Relaxed surfaces of ScGe3 (Cmcm)

Miller indices refer to the conventional cell with roughly a = 3.9 Å, b = 19.6 Å, c = 3.8 Å. A slab's termination, or an adsorbate's site, needn't be the most stable one. Unless it was free, the lattice is the bulk crystal's, which may come from another functional.

A (131) slab (30 Ge and 10 Sc atoms), relaxed in PBEsol:
40
Lattice="5.4302 0 0 1.3219 10.5586 0 0 0 25.8898" pbc="T T F"
Ge 0.859 1.419 7.52
Ge 3.429 1.472 7.474
Ge 3.457 8.94 7.54
Sc 6.148 9.605 7.955
Sc 4.737 6.35 8.137
Ge 2.034 7.006 8.136
Ge 0.698 3.806 8.375
Ge 3.482 3.81 8.364
Ge 3.404 0.455 9.912
Ge 0.714 0.454 9.976
Ge 6.146 7.943 10.167
Sc 2.093 5.24 10.407
Sc 3.393 8.57 10.443
Ge 0.705 2.807 10.845
Ge 3.456 2.801 10.846
Ge 4.798 5.862 10.796
Ge 4.791 9.943 12.496
Ge 2.103 9.975 12.541
Ge 3.448 6.909 12.691
Sc 6.165 7.532 12.91
Sc 4.839 4.16 12.98
Ge 2.125 4.783 13.199
Ge 3.47 1.717 13.349
Ge 0.782 1.749 13.394
Ge 2.117 8.891 15.044
Ge 4.868 8.886 15.045
Ge 0.775 5.83 15.094
Sc 2.18 3.122 15.447
Sc 3.48 6.453 15.483
Ge 4.857 3.749 15.723
Ge 3.537 0.68 15.914
Ge 0.847 0.679 15.978
Ge 2.091 7.883 17.525
Ge 4.875 7.887 17.514
Ge 3.539 4.687 17.754
Sc 0.836 5.342 17.753
Sc 4.855 2.087 17.935
Ge 2.116 2.753 18.349
Ge 2.144 10.22 18.416
Ge 4.714 10.274 18.37

A (010) slab (12 Ge and 4 Sc atoms), relaxed in PBEsol with the first 8 atoms held:
16
Lattice="3.8229 0 0 0 3.8565 0 0 0 32.3111" pbc="T T F"
Ge 0.956 0 12.615
Ge 2.867 1.928 12.605
Ge 0.956 0 15.12
Ge 2.867 1.928 15.109
Sc 0.956 1.928 17.192
Ge 2.867 0 17.887
Ge 0.956 0 19.579
Sc 2.867 1.928 20.274
Sc 0.956 0 7.756
Ge 2.867 1.928 8.013
Ge 0.956 1.928 9.848
Sc 2.867 0 10.539
Ge 2.867 0 22.356
Ge 0.956 1.928 22.396
Ge 2.867 0 24.88
Ge 0.956 1.928 24.919

A (021) slab (18 Ge and 6 Sc atoms), relaxed in PBEsol:
24
Lattice="3.8565 0 0 1.9283 10.4648 0 0 0 24.7075" pbc="T T F"
Ge 3.857 2.324 7.432
Ge 3.857 8.289 7.61
Ge 3.859 4.619 8.417
Sc 1.928 10.151 8.43
Ge 1.928 1.624 9.149
Sc 1.928 6.672 9.09
Ge 3.856 8.76 10.022
Ge 1.931 3.959 10.06
Ge 3.856 0.929 11.005
Ge 3.858 6.505 11.153
Ge 3.858 3.251 11.92
Sc 1.928 8.774 12.034
Sc 1.929 5.173 12.674
Ge 1.927 0.231 12.787
Ge 3.856 7.442 13.555
Ge 1.929 2.553 13.703
Ge 1.925 9.988 14.648
Ge 3.857 5.187 14.686
Ge 3.857 1.858 15.559
Sc 1.928 7.275 15.617
Sc 1.929 3.796 16.278
Ge 3.854 9.328 16.29
Ge 3.856 5.658 17.098
Ge 1.928 1.158 17.275

A (130) slab (24 Ge and 8 Sc atoms), relaxed in PBEsol:
32
Lattice="3.8229 0 0 0 11.3297 0 0 0 27.7899" pbc="T T F"
Ge 0.956 11.27 7.457
Sc 0.956 2.573 8.246
Ge 0.956 5.557 8.323
Ge 0.956 9.128 8.781
Ge 2.867 0.784 9.088
Ge 2.867 4.263 9.288
Sc 2.867 7.209 9.767
Ge 2.867 9.969 10.369
Ge 0.956 1.799 10.844
Sc 0.956 4.582 11.338
Ge 0.956 7.632 11.76
Ge 0.956 10.976 12.085
Ge 2.867 2.795 12.439
Ge 2.867 6.168 12.625
Sc 2.867 9.188 13.15
Ge 2.867 0.626 13.713
Ge 0.956 3.797 14.077
Sc 0.956 6.565 14.64
Ge 0.956 9.585 15.164
Ge 0.956 1.628 15.351
Ge 2.867 4.777 15.704
Ge 2.867 8.121 16.03
Sc 2.867 11.171 16.452
Ge 2.867 2.625 16.946
Ge 0.956 5.784 17.42
Sc 0.956 8.544 18.023
Ge 0.956 0.16 18.501
Ge 0.956 3.639 18.702
Ge 2.867 6.625 19.009
Sc 2.867 1.85 19.544
Ge 2.867 10.196 19.466
Ge 2.867 4.483 20.333

A (261) slab (42 Ge and 14 Sc atoms), relaxed in PBEsol:
56
Lattice="8.5634 0 0 -2.6052 11.0261 0 0 0 25.9651" pbc="T T F"
Ge 1.934 0.503 7.47
Sc 0.142 9 8.147
Ge 4.387 0.151 8.417
Ge 0.896 6.194 8.396
Ge 2.653 7.909 8.35
Ge 1.813 2.702 8.644
Sc 3.316 5.117 9.003
Ge 4.235 10.756 9.04
Ge 4.269 2.451 9.397
Sc 5.107 8.133 9.594
Ge 5.959 5.281 9.749
Ge -1.691 10.394 9.653
Ge -0.869 7.124 9.873
Ge 6.976 1.992 10.145
Sc 0.06 4.26 10.344
Ge 0.86 9.967 10.593
Ge 0.939 1.592 10.845
Sc 1.701 7.339 11.081
Ge 3.436 9.564 11.286
Ge 2.585 4.403 11.511
Ge 4.308 6.287 11.493
Ge 3.49 1.223 11.628
Sc 5.234 3.451 11.853
Ge 6.016 9.175 12.006
Ge 6.103 0.821 12.345
Sc 6.894 6.54 12.491
Ge -0.763 3.606 12.926
Ge 0.024 8.771 12.851
Ge 0.884 5.543 13.039
Ge 0.097 0.378 13.114
Sc 1.79 2.609 13.474
Ge 2.581 8.327 13.62
Ge 0.063 11 13.959
Sc 3.45 5.698 14.112
Ge 5.195 7.926 14.337
Ge 4.376 2.862 14.472
Ge 6.099 4.745 14.454
Ge 2.642 10.611 14.679
Sc 6.983 1.809 14.884
Ge -0.818 7.557 15.12
Ge 5.218 10.208 15.372
Sc 0.061 4.888 15.622
Ge 1.708 7.157 15.82
Ge 0.99 2.025 16.092
Ge 2.725 3.868 16.216
Ge -0.794 9.781 16.312
Sc 3.577 1.015 16.372
Ge 4.415 6.697 16.569
Ge 1.844 9.418 16.925
Sc 5.368 4.032 16.963
Ge 6.871 6.447 17.321
Ge 4.297 8.998 17.548
Ge 6.031 1.24 17.615
Ge 7.788 2.955 17.569
Sc -0.021 0.148 17.818
Ge -1.813 8.646 18.495

A (151) slab (30 Ge and 10 Sc atoms), relaxed in PBEsol:
40
Lattice="5.4302 0 0 -1.417 11.873 0 0 0 24.6127" pbc="T T F"
Ge 4.109 1.652 7.075
Ge 1.001 0.926 7.612
Sc 2.025 3.475 7.632
Ge 0.717 6.085 7.645
Ge 4.727 4.042 7.858
Ge 2.076 8.993 8.205
Sc 3.421 6.527 8.258
Ge -0.479 8.843 8.303
Ge -0.622 11.123 9.471
Ge 2.16 11.056 9.634
Sc 4.754 1.786 9.892
Ge 2.041 2.22 10.033
Ge 3.408 4.402 10.071
Sc 0.686 4.969 10.397
Ge 1.98 7.507 10.417
Ge -0.685 7.44 10.537
Ge 2.114 9.579 11.839
Sc 2.143 0.142 11.879
Ge -0.659 9.55 11.862
Ge 0.792 2.857 12.201
Ge 4.828 0.712 12.412
Sc 3.478 3.427 12.734
Ge -0.568 5.891 12.751
Ge 2.09 5.863 12.774
Ge -0.542 8.002 14.076
Ge 2.224 7.935 14.196
Sc 3.517 10.473 14.216
Ge 0.796 11.039 14.542
Ge 3.579 1.349 14.58
Sc 0.867 1.783 14.721
Ge 2.043 4.385 14.979
Ge 4.826 4.318 15.142
Ge -0.748 6.599 16.309
Ge 2.128 6.449 16.408
Sc 0.783 8.915 16.354
Ge -0.523 11.4 16.755
Sc 3.595 0.093 16.981
Ge 4.62 2.643 17.001
Ge 3.486 9.356 16.968
Ge 1.512 1.917 17.538

A (192) slab (48 Ge and 16 Sc atoms), relaxed in PBEsol:
64
Lattice="8.6085 0 0 1.6677 12.4215 0 0 0 26.0994" pbc="T T F"
Ge 6.476 8.965 7.812
Ge 2.127 5.716 7.983
Sc 4.635 6.892 8.326
Ge 2.941 0.938 8.388
Sc 3.785 3.625 8.689
Ge 6.353 4.614 8.768
Ge 3.835 9.589 8.814
Ge 8.291 10.165 9.017
Ge 7.315 6.869 9.076
Ge 1.945 11.465 9.073
Ge 5.48 1.485 9.283
Sc 1.334 7.969 9.461
Ge 7.969 1.983 9.839
Sc 8.946 4.639 9.963
Ge 4.813 11.564 10.128
Ge 2.929 5.652 10.346
Ge 2.052 2.428 10.435
Ge 3.799 7.935 10.733
Ge 7.311 11.828 10.685
Sc 6.31 9.12 10.785
Ge 4.67 3.033 11.256
Sc 5.564 5.715 11.384
Ge 8.171 0.007 11.456
Ge 8.088 6.842 11.543
Ge 8.947 9.203 11.748
Ge 7.235 3.518 11.88
Sc 2.891 10.259 12
Ge 2.084 0.543 12.085
Ge 1.181 4.04 12.617
Sc 2.05 6.75 12.723
Ge 4.691 1.07 12.808
Ge 4.683 7.786 13.041
Ge 5.443 10.278 13.059
Ge 3.768 4.573 13.291
Sc 8.076 11.314 13.377
Ge 7.277 1.603 13.482
Ge 6.375 5.1 14.014
Sc 7.236 7.806 14.099
Ge 1.223 2.125 14.219
Ge 9.787 8.861 14.352
Ge 8.896 5.635 14.644
Ge 2.038 11.223 14.556
Sc 4.562 12.349 14.716
Ge 3.788 2.61 14.844
Sc 3.816 8.944 15.314
Ge 2.815 6.236 15.414
Ge 6.327 10.129 15.366
Ge 6.406 3.215 15.664
Ge 7.198 12.412 15.753
Ge 5.313 6.5 15.971
Sc 8.121 1.003 16.137
Ge 9.098 3.66 16.261
Sc 8.792 10.096 16.639
Ge 2.978 4.157 16.816
Ge 8.181 6.599 17.026
Ge 2.811 11.195 17.024
Ge 1.835 7.899 17.083
Ge 2.105 1.028 17.332
Ge 6.291 8.475 17.286
Sc 4.673 2.018 17.41
Ge 5.517 4.705 17.711
Sc 5.491 11.172 17.773
Ge 7.999 12.348 18.116
Ge 3.65 9.099 18.288

A (010) slab (12 Ge and 4 Sc atoms), relaxed in PBEsol:
16
Lattice="3.8229 0 0 0 3.8565 0 0 0 31.8898" pbc="T T F"
Ge 2.867 0 7.475
Ge 0.956 1.928 7.46
Sc 0.956 0 9.686
Ge 2.867 1.928 10.123
Ge 0.956 1.928 11.919
Sc 2.867 0 12.623
Ge 0.956 0 14.698
Ge 2.867 1.928 14.687
Ge 0.956 0 17.202
Ge 2.867 1.928 17.192
Sc 0.956 1.928 19.267
Ge 2.867 0 19.971
Ge 0.956 0 21.767
Sc 2.867 1.928 22.204
Ge 2.867 0 24.43
Ge 0.956 1.928 24.415

A (171) slab (36 Ge and 12 Sc atoms), relaxed in PBEsol:
48
Lattice="5.4302 0 0 1.2743 13.6087 0 0 0 26.7635" pbc="T T F"
Ge 2.17 11.2 7.531
Ge 4.718 10.883 7.618
Sc 5.96 13.406 8.154
Ge 1.982 0.321 8.393
Ge 3.403 2.392 8.502
Sc 0.687 2.785 9.166
Ge 1.953 9.329 9.327
Ge 4.57 9.144 9.419
Ge 2.139 5.163 9.488
Ge 4.709 5.168 9.54
Sc 3.406 11.693 10.151
Ge 6.116 11.829 10.329
Ge 0.7 0.462 10.671
Sc 3.402 0.973 11.075
Ge 4.785 7.096 11.136
Ge 2.025 7.083 11.18
Ge 2.095 3.417 11.487
Ge 4.777 3.388 11.546
Sc 6.12 9.544 11.857
Ge 3.405 10.04 12.268
Ge 4.8 12.196 12.571
Sc 2.075 12.661 13.138
Ge 4.811 5.228 13.244
Ge 2.05 5.257 13.171
Ge 4.87 1.474 13.52
Ge 2.202 1.445 13.592
Sc 3.45 7.649 13.626
Ge 6.156 8.114 14.192
Ge 2.12 10.27 14.496
Sc 4.836 10.766 14.906
Ge 4.904 3.314 15.217
Ge 2.156 3.285 15.277
Ge 3.501 13.227 15.584
Ge 6.171 13.215 15.628
Sc 0.849 5.729 15.689
Ge 3.551 6.24 16.093
Ge 4.84 8.481 16.434
Sc 2.119 8.617 16.612
Ge 4.972 1.534 17.223
Ge 2.113 1.538 17.275
Ge 6.385 11.166 17.344
Ge 3.572 10.981 17.437
Sc 3.564 3.917 17.597
Ge 0.848 4.309 18.261
Ge 2.27 6.38 18.37
Sc 4.996 6.905 18.61
Ge 6.238 9.427 19.146
Ge 3.356 9.111 19.232

A (170) slab (30 Ge and 10 Sc atoms), relaxed in PBEsol:
40
Lattice="3.8229 0 0 0 16.6461 0 0 0 25.2994" pbc="T T F"
Ge 0.956 11.335 7.362
Ge 2.867 15.947 7.54
Ge 2.867 4.221 7.898
Sc 2.867 13.258 8.163
Sc 0.956 8.545 8.427
Ge 0.956 0.71 8.531
Ge 0.956 5.761 8.539
Ge 2.867 10.467 8.74
Ge 0.956 14.639 9.598
Ge 2.867 2.485 9.662
Ge 2.867 7.331 9.98
Sc 2.867 16.475 10.444
Sc 0.956 11.6 10.534
Ge 0.956 4.234 10.597
Ge 0.956 8.841 11.106
Ge 2.867 13.576 11.1
Ge 2.867 5.765 11.916
Ge 0.956 1.057 11.957
Ge 2.867 10.454 12.252
Sc 2.867 3.023 12.525
Sc 0.956 14.73 12.774
Ge 0.956 7.299 13.048
Ge 2.867 0.05 13.343
Ge 0.956 11.988 13.384
Ge 0.956 4.177 14.2
Ge 2.867 8.912 14.194
Ge 2.867 13.519 14.702
Sc 2.867 6.153 14.766
Sc 0.956 1.278 14.856
Ge 0.956 10.422 15.319
Ge 0.956 15.268 15.637
Ge 2.867 3.114 15.701
Ge 0.956 7.286 16.56
Ge 2.867 0.397 16.768
Ge 2.867 11.992 16.76
Sc 2.867 9.208 16.873
Sc 0.956 4.495 17.136
Ge 0.956 13.532 17.401
Ge 0.956 1.806 17.759
Ge 2.867 6.418 17.938

A (152) slab (42 Ge and 14 Sc atoms), relaxed in PBEsol:
56
Lattice="8.6085 0 0 -0.03 10.641 0 0 0 26.0944" pbc="T T F"
Ge 1.381 8.362 7.444
Ge 0.41 2.479 8.071
Sc 2.103 0.321 8.261
Ge 3.791 8.702 8.42
Ge 1.273 6.066 8.462
Ge 4.639 1.318 8.593
Sc 2.881 3.689 8.673
Ge 6.215 9.102 9.08
Ge 3.733 6.332 9.21
Ge 5.565 3.413 9.478
Sc 7.26 1.012 9.718
Ge 0.325 9.371 9.677
Sc 8.159 4.429 10.041
Ge 6.445 6.734 9.986
Ge 1.242 1.986 10.341
Ge 0.369 7.09 10.697
Ge 2.89 9.789 10.656
Ge 2.08 4.228 11.194
Sc 3.826 1.71 11.397
Ge 5.522 10.128 11.405
Ge 2.952 7.413 11.523
Sc 4.683 5.161 11.611
Ge 6.392 2.671 11.814
Ge 8.103 10.418 12.129
Ge 5.558 7.764 12.251
Ge 7.261 4.902 12.657
Sc 0.377 2.363 12.889
Ge 2.066 0.144 13.003
Ge 8.12 8.125 13.091
Sc 1.2 5.906 13.206
Ge 2.926 3.367 13.437
Ge 4.628 0.506 13.844
Ge 2.053 8.492 13.966
Ge 3.794 5.598 14.28
Sc 5.503 3.109 14.484
Ge 7.234 0.856 14.572
Sc 6.36 6.559 14.697
Ge 4.635 8.782 14.69
Ge 8.106 4.041 14.9
Ge 1.208 1.179 15.397
Ge 7.266 9.122 15.438
Ge 0.335 6.283 15.753
Ge 3.741 1.536 16.108
Sc 2.027 3.841 16.054
Sc 2.926 7.257 16.376
Ge 1.223 9.539 16.417
Ge 4.621 4.856 16.617
Ge 6.454 1.937 16.884
Ge 3.941 9.809 17.015
Sc 7.305 4.58 17.421
Ge 5.547 6.951 17.502
Ge 0.305 2.204 17.632
Ge 6.366 10.209 17.675
Sc 8.083 7.948 17.833
Ge 1.168 5.79 18.023
Ge 0.167 10.548 18.651

A (1 13 1) slab (48 Ge and 16 Sc atoms), relaxed in PBEsol:
64
Lattice="5.4302 0 0 -1.5122 20.1578 0 0 0 24.8151" pbc="T T F"
Ge 4.731 2.35 7.741
Ge 2.167 2.49 7.724
Sc 3.293 7.008 7.813
Ge 3.37 16.601 7.834
Ge 0.667 16.792 7.857
Ge 0.558 7.303 8.002
Sc 2.005 11.919 8.405
Ge -0.693 12.34 8.409
Ge 2.025 9.231 8.668
Ge 2.061 0.2 8.887
Sc 0.662 4.584 8.872
Ge 4.677 0.129 8.966
Ge 0.715 14.5 8.992
Ge 3.285 14.39 9.108
Ge 3.375 4.745 9.221
Sc -0.69 9.543 9.513
Ge 3.337 17.799 10.048
Ge 0.604 17.825 10.142
Ge 4.703 6.809 10.242
Sc 3.414 2.28 10.409
Ge 0.699 2.438 10.571
Sc 1.969 7.19 10.8
Ge 0.655 11.644 10.782
Ge 3.312 11.608 10.777
Ge 0.65 15.385 11.37
Ge 3.432 15.401 11.443
Sc -0.747 19.952 11.396
Ge 2.057 4.504 11.515
Ge 3.446 0.092 11.97
Ge 0.637 9.269 12
Ge 3.394 9.272 12.028
Sc 4.773 4.809 12.193
Sc 2.026 17.541 12.622
Ge 4.866 2.101 12.845
Ge 0.732 13.081 12.815
Ge 3.405 13.079 12.787
Ge -0.687 17.846 13.3
Sc 2.116 2.398 13.419
Ge 3.367 6.95 13.372
Ge 0.72 6.965 13.445
Ge 0.715 10.707 14.033
Ge 3.488 10.743 14.038
Sc -0.599 15.161 14.015
Ge 0.671 19.913 14.244
Sc 3.386 20.07 14.407
Ge 2.097 15.542 14.573
Ge 0.766 4.526 14.673
Ge 3.462 4.551 14.767
Sc 2.059 12.807 15.302
Ge 3.425 17.605 15.594
Ge 3.515 7.961 15.707
Ge 3.635 2.064 15.849
Ge 0.654 7.85 15.823
Ge 0.821 1.992 15.928
Sc 0.708 17.766 15.943
Ge -0.656 13.119 16.147
Ge 2.063 10.011 16.406
Sc -0.635 10.431 16.41
Ge 0.812 15.048 16.813
Ge 0.702 5.558 16.958
Ge 3.43 5.75 16.981
Sc 3.507 15.342 17.002
Ge -0.797 19.861 17.091
Ge 2.069 20.001 17.075
